Relaxed structures from a DFT study of S substituting for Ru at the coincidence interface of RuAl(110) with Si-terminated 3C-SiC(111)

They can include metastable forms and reference structures, such as a clean host or a free molecule. Learned potentials proposed many of the starting structures, and made any amorphous part.

A periodic cell (Al78C80Ru77SSi80), relaxed in r2SCAN with the first 66 atoms held:
316
Lattice="-8.9482 8.4365 0 -5.9655 -12.6547 0 -0.5415 -0.1772 22.9711" pbc="T T T"
Si -8.289 -10.577 20.204
Si -5.266 -9.76 20.234
Si -10.53 -8.459 20.198
Si -4.512 -6.818 20.2
Si -12.781 -6.377 20.186
Si -9.772 -5.571 20.23
Si -6.78 -4.674 20.187
Si -14.988 -4.277 20.176
Si -3.815 -3.89 20.176
Si -11.979 -3.455 20.225
Si -9.026 -2.583 20.207
Si -6.049 -1.75 20.206
Si -3.044 -0.958 20.249
Si -11.249 -0.465 20.199
Si -8.294 0.38 20.213
Si -5.274 1.254 20.211
Si -10.504 2.497 20.154
Si -7.533 3.328 20.23
Si -9.776 5.386 20.202
Si -7.515 -7.658 20.253
C -7.003 -9.369 20.807
C -9.242 -7.257 20.842
C -3.278 -5.556 20.793
C -11.516 -5.171 20.834
C -8.513 -4.281 20.769
C -5.529 -3.414 20.829
C -2.553 -2.675 20.818
C -10.742 -2.168 20.755
C -12.961 -0.067 20.777
C -10.011 0.809 20.804
C -7.011 1.589 20.839
C -9.258 3.713 20.79
C -6.299 4.602 20.774
C -8.579 6.693 20.828
C -6.235 -6.356 20.936
C -13.73 -3.068 20.883
C -7.768 -1.312 20.882
C -4.812 -0.457 20.858
C -1.851 0.372 20.894
C -4.04 2.533 20.858
Ru -6.372 -0.106 22.499
Ru -6.388 -4.475 22.636
Ru -15.377 -4.432 22.608
Ru -3.488 -0.151 22.619
Ru -9.481 -8.559 22.699
Ru -6.478 -8.618 22.744
Ru -3.326 -4.41 22.695
Ru -9.369 -4.341 22.678
Ru -9.439 -0.077 22.74
Al -11.008 1.851 22.734
Al -10.937 -6.439 22.801
Ru -12.351 -4.352 22.76
Al -4.968 -2.362 22.795
Al -2.024 -2.256 22.817
Al -10.909 -2.214 22.808
Al -7.884 -2.237 22.832
Al -7.847 1.945 22.787
Ru -6.439 4.141 22.818
Al -7.944 6.161 22.79
Al -7.885 -10.7 22.891
Al -7.975 -6.51 22.857
Al -4.991 -6.472 22.894
Al -13.923 -2.303 22.874
Ru -12.575 -0.149 22.872
Al -4.851 2.02 22.853
Ru -9.382 3.953 22.886
Al -7.358 -4.179 1.827
Al -4.381 -4.198 1.835
Ru -5.875 -2.076 1.834
Ru -8.891 2.184 1.825
Ru -8.879 6.325 1.832
Ru -5.898 -10.543 1.912
Al -10.314 -8.407 1.906
Al -7.405 -8.405 1.861
Ru -11.853 -6.301 1.886
Ru -8.89 -6.264 1.881
Ru -5.902 -6.299 1.919
Al -13.351 -4.199 1.9
Al -10.397 -4.166 1.911
Ru -11.864 -2.054 1.886
Ru -8.862 -2.081 1.859
Ru -2.928 -2.059 1.858
Al -10.321 0.024 1.91
Al -7.369 0.033 1.861
Al -4.414 0.025 1.852
Al -1.388 0.005 1.89
Ru -11.855 2.109 1.903
Ru -5.873 2.133 1.855
Ru -2.888 2.102 1.906
Al -4.466 -8.418 1.986
Al -10.443 4.258 1.955
Al -7.345 4.25 1.992
Al -7.36 -10.536 4.04
Ru -8.847 -8.415 3.984
Ru -5.902 -8.424 4.019
Al -10.364 -6.294 3.983
Al -7.351 -6.291 3.97
Al -4.391 -6.307 4.031
Ru -14.826 -4.202 3.998
Ru -11.865 -4.187 3.999
Ru -8.854 -4.173 3.963
Ru -5.87 -4.175 3.957
Ru -2.93 -4.191 4.002
Al -13.331 -2.078 4.037
Al -10.367 -2.07 3.998
Al -7.367 -2.064 3.981
Al -4.387 -2.067 3.992
Al -1.427 -2.084 3.976
Ru -11.844 0.037 4.021
Ru -8.859 0.048 3.983
Ru -5.885 0.038 3.962
Ru -2.897 0.023 3.984
Al -10.353 2.142 4.015
Al -7.394 2.148 3.998
Al -4.394 2.135 4.012
Ru -8.886 4.246 4.009
Ru -5.867 4.239 3.999
Al -7.389 6.345 3.977
Ru -8.787 -6.29 6.012
Al -10.346 -8.403 6.076
Al -7.344 -8.434 6.103
Al -4.378 -8.414 6.114
Ru -11.861 -6.289 6.08
Ru -5.873 -6.302 6.137
Al -13.34 -4.19 6.131
Al -10.345 -4.184 6.057
Al -7.359 -4.164 6.051
Al -4.385 -4.189 6.106
Ru -8.874 -2.059 6.09
Ru -5.864 -2.076 6.091
Ru -2.891 -2.083 6.137
Al -10.361 0.039 6.107
Al -4.39 0.034 6.068
Al -1.401 0.027 6.113
Al -7.364 0.052 6.082
Ru -2.898 2.118 6.116
Ru -5.892 2.171 6.123
Al -10.374 4.249 6.12
Al -7.372 4.255 6.101
Ru -8.897 6.348 6.091
Ru -5.852 -10.531 6.155
Ru -11.832 -2.096 6.172
Ru -11.841 2.153 6.15
Ru -8.878 2.163 6.157
Al -10.184 -6.301 7.933
Al -7.38 -2.058 8.115
Al -7.459 6.375 8.126
Al -7.333 -10.539 8.183
Ru -8.838 -8.411 8.155
Ru -5.859 -8.365 8.243
Ru -8.866 -4.171 8.15
Ru -5.904 -4.225 8.183
Al -4.375 -2.114 8.232
Ru -5.838 0.025 8.165
Ru -2.909 -0.026 8.228
Ru -8.856 0.075 8.202
Al -4.42 2.143 8.165
Al -7.384 -6.309 8.252
Al -4.388 -6.282 8.285
Ru -11.79 -4.285 8.264
Ru -14.828 -4.242 8.268
Ru -2.887 -4.176 8.278
Al -13.286 -2.087 8.284
Al -1.416 -2.09 8.304
Al -10.352 -2.036 8.259
Ru -11.851 0.088 8.255
Al -10.353 2.162 8.325
Al -7.337 2.168 8.255
Ru -8.851 4.285 8.254
Ru -5.862 4.373 8.269
S -11.425 -6.328 9.897
Al -10.218 -8.575 10.164
Al -7.394 -8.467 10.18
Al -7.452 -4.182 10.17
Al -4.506 -4.187 10.158
Al -13.307 -4.08 10.229
Ru -5.958 -2.073 10.249
Al -10.379 0.066 10.24
Al -7.248 0.105 10.186
Al -10.269 4.223 10.24
Al -7.424 4.232 10.228
Al -4.4 -8.432 10.285
Ru -9.101 -6.267 10.325
Al -10.194 -3.964 10.258
Ru -8.745 -1.998 10.332
Al -4.415 -0.048 10.285
Al -1.457 -0.004 10.256
Ru -2.828 2.056 10.256
Ru -5.881 -10.502 10.354
Ru -5.752 2.154 10.38
Ru -11.801 -2.077 10.459
Ru -8.796 2.084 10.545
Ru -11.981 2.217 10.647
Ru -6.11 -6.285 10.832
Ru -2.895 -2.299 10.872
Ru -8.77 6.571 10.938
Si -10.42 2.393 12.537
Si -8.347 -10.548 12.586
Si -5.382 -9.776 12.587
Si -4.522 -6.835 12.61
Si -12.841 -6.354 12.575
Si -9.748 -5.515 12.586
Si -12.019 -3.307 12.604
Si -9.056 -2.538 12.643
Si -6.088 -1.661 12.576
Si -11.337 -0.595 12.637
Si -5.384 1.322 12.637
Si -7.648 3.236 12.611
Si -10.596 -8.537 12.662
Si -7.601 -7.597 12.655
Si -6.805 -4.637 12.683
Si -15.043 -4.207 12.664
Si -3.878 -3.791 12.656
Si -3.143 -0.777 12.711
Si -8.36 0.472 12.656
Si -9.856 5.405 12.7
C -3.299 -5.515 13.14
C -11.545 -5.091 13.148
C -6.301 -6.361 13.206
C -2.625 -2.528 13.227
C -6.378 4.596 13.203
C -8.599 6.712 13.234
C -7.094 -9.293 13.281
C -9.334 -7.223 13.274
C -8.54 -4.245 13.293
C -5.579 -3.376 13.292
C -13.773 -2.998 13.308
C -7.809 -1.253 13.277
C -4.865 -0.393 13.295
C -13.06 -0.085 13.275
C -1.853 0.423 13.303
C -10.101 0.729 13.314
C -9.344 3.742 13.318
C -10.752 -2.186 13.407
C -7.09 1.646 13.392
C -4.09 2.494 13.363
Si -3.314 -5.544 15.109
Si -11.539 -5.102 15.101
Si -6.338 4.598 15.133
Si -7.077 -9.306 15.169
Si -9.308 -7.217 15.173
Si -6.301 -6.376 15.155
Si -8.549 -4.252 15.174
Si -5.577 -3.397 15.171
Si -13.778 -2.991 15.177
Si -2.617 -2.551 15.172
Si -10.778 -2.163 15.232
Si -7.811 -1.281 15.173
Si -4.845 -0.421 15.181
Si -13.039 -0.064 15.162
Si -1.85 0.406 15.187
Si -10.061 0.769 15.182
Si -7.073 1.654 15.225
Si -4.081 2.501 15.212
Si -9.32 3.744 15.18
Si -8.57 6.7 15.157
C -5.051 -5.111 15.737
C -6.563 -10.999 15.802
C -8.793 -8.891 15.828
C -5.814 -8.06 15.793
C -11.05 -6.789 15.757
C -8.037 -5.957 15.774
C -13.279 -4.7 15.758
C -10.287 -3.871 15.81
C -7.301 -2.987 15.797
C -4.332 -2.13 15.789
C -12.526 -1.743 15.815
C -1.353 -1.309 15.778
C -9.533 -0.897 15.833
C -6.562 -0.036 15.837
C -3.576 0.804 15.831
C -11.795 1.214 15.77
C -8.822 2.055 15.81
C -5.823 2.926 15.813
C -11.06 4.181 15.756
C -8.066 5.012 15.776
Si -6.554 -11 17.687
Si -8.786 -8.888 17.71
Si -5.8 -8.068 17.698
Si -11.039 -6.795 17.666
Si -8.033 -5.962 17.686
Si -5.051 -5.119 17.653
Si -13.266 -4.693 17.664
Si -10.28 -3.86 17.701
Si -7.295 -2.994 17.684
Si -4.321 -2.15 17.688
Si -12.513 -1.74 17.697
Si -1.341 -1.321 17.688
Si -9.529 -0.89 17.698
Si -6.553 -0.034 17.712
Si -3.569 0.803 17.71
Si -11.778 1.208 17.667
Si -8.795 2.054 17.688
Si -5.808 2.926 17.691
Si -11.043 4.168 17.663
Si -8.051 5.001 17.678
C -8.283 -10.594 18.324
C -5.292 -9.769 18.322
C -10.523 -8.472 18.3
C -7.517 -7.634 18.34
C -4.557 -6.799 18.301
C -12.781 -6.38 18.29
C -9.775 -5.555 18.316
C -6.778 -4.698 18.286
C -15.011 -4.267 18.291
C -3.823 -3.848 18.278
C -12.023 -3.445 18.312
C -9.017 -2.587 18.313
C -6.046 -1.732 18.323
C -3.073 -0.899 18.341
C -11.262 -0.473 18.293
C -8.285 0.367 18.326
C -5.295 1.234 18.326
C -10.533 2.474 18.273
C -7.542 3.308 18.314
C -9.786 5.421 18.29

A periodic cell (Al78C80Ru77SSi80), relaxed in r2SCAN with the first 66 atoms held:
316
Lattice="-8.9482 8.4365 0 -5.9655 -12.6547 0 -0.5415 -0.1772 22.9711" pbc="T T T"
Si -8.289 -10.577 20.204
Si -5.266 -9.76 20.234
Si -10.53 -8.459 20.198
Si -4.512 -6.818 20.2
Si -12.781 -6.377 20.186
Si -9.772 -5.571 20.23
Si -6.78 -4.674 20.187
Si -14.988 -4.277 20.176
Si -3.815 -3.89 20.176
Si -11.979 -3.455 20.225
Si -9.026 -2.583 20.207
Si -6.049 -1.75 20.206
Si -3.044 -0.958 20.249
Si -11.249 -0.465 20.199
Si -8.294 0.38 20.213
Si -5.274 1.254 20.211
Si -10.504 2.497 20.154
Si -7.533 3.328 20.23
Si -9.776 5.386 20.202
Si -7.515 -7.658 20.253
C -7.003 -9.369 20.807
C -9.242 -7.257 20.842
C -3.278 -5.556 20.793
C -11.516 -5.171 20.834
C -8.513 -4.281 20.769
C -5.529 -3.414 20.829
C -2.553 -2.675 20.818
C -10.742 -2.168 20.755
C -12.961 -0.067 20.777
C -10.011 0.809 20.804
C -7.011 1.589 20.839
C -9.258 3.713 20.79
C -6.299 4.602 20.774
C -8.579 6.693 20.828
C -6.235 -6.356 20.936
C -13.73 -3.068 20.883
C -7.768 -1.312 20.882
C -4.812 -0.457 20.858
C -1.851 0.372 20.894
C -4.04 2.533 20.858
Ru -6.372 -0.106 22.499
Ru -6.388 -4.475 22.636
Ru -15.377 -4.432 22.608
Ru -3.488 -0.151 22.619
Ru -9.481 -8.559 22.699
Ru -6.478 -8.618 22.744
Ru -3.326 -4.41 22.695
Ru -9.369 -4.341 22.678
Ru -9.439 -0.077 22.74
Al -11.008 1.851 22.734
Al -10.937 -6.439 22.801
Ru -12.351 -4.352 22.76
Al -4.968 -2.362 22.795
Al -2.024 -2.256 22.817
Al -10.909 -2.214 22.808
Al -7.884 -2.237 22.832
Al -7.847 1.945 22.787
Ru -6.439 4.141 22.818
Al -7.944 6.161 22.79
Al -7.885 -10.7 22.891
Al -7.975 -6.51 22.857
Al -4.991 -6.472 22.894
Al -13.923 -2.303 22.874
Ru -12.575 -0.149 22.872
Al -4.851 2.02 22.853
Ru -9.382 3.953 22.886
Al -7.369 -4.186 1.824
Al -4.383 -4.206 1.827
Ru -5.878 -2.087 1.831
Al -4.42 0.018 1.846
Ru -8.899 2.177 1.819
Ru -8.886 6.314 1.832
Ru -5.909 -10.549 1.903
Al -10.32 -8.413 1.906
Al -7.417 -8.411 1.862
Ru -11.861 -6.309 1.893
Ru -8.897 -6.272 1.886
Ru -5.916 -6.305 1.927
Al -13.366 -4.207 1.889
Al -10.404 -4.173 1.902
Ru -11.873 -2.061 1.881
Ru -8.867 -2.087 1.852
Ru -2.931 -2.066 1.858
Al -10.33 0.017 1.901
Al -7.372 0.027 1.857
Al -1.399 -0.003 1.884
Ru -11.865 2.102 1.901
Ru -5.876 2.125 1.853
Ru -2.896 2.097 1.907
Al -4.478 -8.422 1.98
Al -7.352 4.243 1.989
Al -10.451 4.25 1.954
Ru -5.875 -4.192 3.94
Al -7.372 -10.542 4.031
Ru -8.864 -8.424 3.991
Ru -5.926 -8.423 4.016
Al -10.376 -6.31 4.003
Al -7.398 -6.302 4.009
Al -4.404 -6.319 4.03
Ru -14.853 -4.22 3.986
Ru -11.89 -4.203 3.975
Ru -8.877 -4.195 3.952
Ru -2.944 -4.203 4.002
Al -13.379 -2.089 4.005
Al -10.374 -2.084 3.977
Al -7.382 -2.085 3.97
Al -4.387 -2.082 3.989
Al -1.429 -2.103 3.993
Ru -11.864 0.025 4.005
Ru -8.874 0.032 3.97
Ru -5.89 0.017 3.955
Ru -2.908 0.011 3.984
Al -10.368 2.13 4.015
Al -7.411 2.129 3.976
Al -4.402 2.121 4.005
Ru -8.901 4.229 4.003
Ru -5.88 4.227 3.996
Al -7.409 6.329 3.989
Al -10.399 -4.195 6.008
Al -7.36 -4.192 6.002
Al -10.362 -8.429 6.077
Al -7.38 -8.428 6.108
Al -4.413 -8.408 6.107
Ru -11.891 -6.316 6.091
Ru -8.872 -6.311 6.093
Ru -5.896 -6.315 6.131
Al -13.379 -4.207 6.087
Al -4.409 -4.207 6.109
Ru -11.894 -2.075 6.081
Ru -8.892 -2.09 6.085
Ru -5.873 -2.097 6.07
Ru -2.898 -2.105 6.146
Al -10.38 0.027 6.083
Al -7.385 0.011 6.061
Al -4.398 0.006 6.078
Al -1.42 0.001 6.112
Ru -11.868 2.141 6.149
Ru -8.888 2.128 6.138
Ru -5.916 2.118 6.078
Ru -2.899 2.099 6.11
Al -10.383 4.222 6.113
Al -7.406 4.222 6.068
Ru -8.894 6.326 6.136
Ru -5.891 -10.534 6.157
Al -10.364 -6.359 8.141
Ru -11.835 -4.196 8.142
Ru -8.88 -4.248 8.056
Al -10.434 -2.065 8.092
Al -7.385 -2.088 8.072
Al -4.438 2.105 8.108
Ru -8.866 -8.456 8.169
Ru -5.879 -8.402 8.245
Ru -14.843 -4.24 8.229
Ru -5.965 -4.233 8.183
Al -4.405 -2.132 8.227
Ru -8.882 0.034 8.198
Ru -5.894 -0.015 8.164
Ru -2.928 -0.041 8.246
Ru -11.858 0.07 8.243
Al -7.371 2.127 8.24
Ru -5.928 4.237 8.15
Ru -8.87 4.251 8.236
Al -7.373 -10.566 8.252
Al -7.393 -6.374 8.253
Al -4.424 -6.297 8.284
Ru -2.911 -4.19 8.272
Al -13.314 -2.084 8.259
Al -1.418 -2.102 8.333
Al -10.364 2.16 8.295
Al -7.397 6.355 8.267
Al -10.39 -8.428 10.105
Al -10.368 -4.278 10.084
Al -7.489 -4.288 10.133
Al -4.533 -4.201 10.145
Al -7.41 -8.54 10.195
Al -13.236 -4.146 10.166
Al -1.462 0.041 10.248
Al -7.271 0.07 10.211
Al -10.459 0.192 10.228
Al -10.26 4.212 10.223
Al -7.36 4.238 10.198
Al -4.415 -8.449 10.278
Ru -11.837 -6.342 10.344
Ru -6.014 -2.125 10.258
Al -4.453 -0.122 10.272
Ru -5.726 2.1 10.328
Ru -2.978 2.086 10.328
Ru -5.819 -10.565 10.375
Ru -9.003 -6.312 10.362
Ru -11.692 -2.08 10.447
Ru -8.771 2.041 10.541
S -9.226 -2.297 10.745
Ru -11.976 2.246 10.654
Ru -6.051 -6.344 10.785
Ru -2.919 -2.298 10.844
Ru -8.827 6.502 10.754
Si -10.412 2.413 12.535
Si -8.309 -10.53 12.599
Si -5.381 -9.762 12.592
Si -7.598 -7.57 12.639
Si -4.516 -6.822 12.606
Si -12.738 -6.382 12.558
Si -9.752 -5.509 12.565
Si -6.777 -4.599 12.648
Si -15.006 -4.179 12.613
Si -3.85 -3.776 12.65
Si -12.001 -3.294 12.623
Si -6.056 -1.659 12.578
Si -5.356 1.335 12.622
Si -7.614 3.254 12.618
Si -10.579 -8.487 12.668
Si -3.118 -0.768 12.697
Si -11.339 -0.562 12.663
Si -8.334 0.512 12.663
Si -9.807 5.441 12.664
Si -9.04 -2.508 12.883
C -3.285 -5.503 13.137
C -6.296 -6.333 13.193
C -11.508 -5.054 13.197
C -2.584 -2.513 13.212
C -8.524 6.732 13.17
C -7.082 -9.267 13.287
C -9.322 -7.201 13.289
C -8.52 -4.235 13.298
C -5.545 -3.365 13.305
C -13.748 -2.977 13.312
C -7.779 -1.231 13.298
C -4.841 -0.38 13.29
C -13.054 -0.068 13.282
C -1.821 0.431 13.286
C -10.083 0.748 13.319
C -4.069 2.52 13.346
C -9.323 3.764 13.298
C -6.354 4.58 13.26
C -10.754 -2.152 13.445
C -7.059 1.659 13.396
Si -6.29 -6.363 15.147
Si -3.302 -5.535 15.107
Si -11.519 -5.088 15.126
Si -8.541 6.711 15.131
Si -7.066 -9.292 15.17
Si -9.297 -7.206 15.18
Si -8.528 -4.251 15.192
Si -5.553 -3.392 15.175
Si -13.763 -2.983 15.18
Si -2.597 -2.544 15.159
Si -7.779 -1.261 15.196
Si -4.823 -0.413 15.176
Si -13.03 -0.052 15.168
Si -1.828 0.412 15.175
Si -10.047 0.784 15.188
Si -7.051 1.666 15.227
Si -4.064 2.513 15.209
Si -9.305 3.758 15.167
Si -6.322 4.596 15.155
Si -10.772 -2.146 15.272
C -5.038 -5.106 15.741
C -11.045 4.188 15.749
C -6.549 -10.989 15.797
C -8.781 -8.881 15.831
C -5.804 -8.047 15.792
C -11.037 -6.781 15.772
C -8.023 -5.95 15.781
C -13.264 -4.689 15.763
C -10.267 -3.856 15.827
C -7.28 -2.978 15.802
C -4.311 -2.121 15.787
C -12.52 -1.731 15.828
C -1.329 -1.303 15.76
C -9.513 -0.882 15.842
C -6.538 -0.022 15.845
C -3.555 0.813 15.821
C -11.783 1.223 15.772
C -8.805 2.069 15.804
C -5.802 2.928 15.826
C -8.054 5.023 15.773
Si -6.546 -10.995 17.685
Si -8.778 -8.883 17.712
Si -5.793 -8.061 17.698
Si -11.031 -6.79 17.674
Si -8.024 -5.957 17.691
Si -5.042 -5.116 17.654
Si -13.26 -4.689 17.667
Si -10.269 -3.854 17.713
Si -7.283 -2.988 17.69
Si -4.308 -2.145 17.686
Si -12.508 -1.733 17.707
Si -1.329 -1.318 17.679
Si -9.517 -0.88 17.707
Si -6.539 -0.027 17.718
Si -3.557 0.808 17.706
Si -11.77 1.214 17.669
Si -8.785 2.062 17.686
Si -5.796 2.928 17.698
Si -11.034 4.173 17.659
Si -8.045 5.009 17.676
C -8.276 -10.59 18.323
C -5.288 -9.763 18.323
C -10.515 -8.467 18.304
C -7.511 -7.63 18.341
C -4.55 -6.795 18.302
C -12.775 -6.376 18.292
C -9.767 -5.55 18.321
C -6.77 -4.694 18.288
C -15.004 -4.262 18.29
C -3.815 -3.845 18.276
C -12.016 -3.44 18.315
C -9.006 -2.579 18.317
C -6.035 -1.727 18.323
C -3.061 -0.895 18.336
C -11.254 -0.468 18.294
C -8.273 0.376 18.326
C -5.282 1.237 18.329
C -10.525 2.479 18.272
C -7.533 3.315 18.312
C -9.78 5.425 18.288
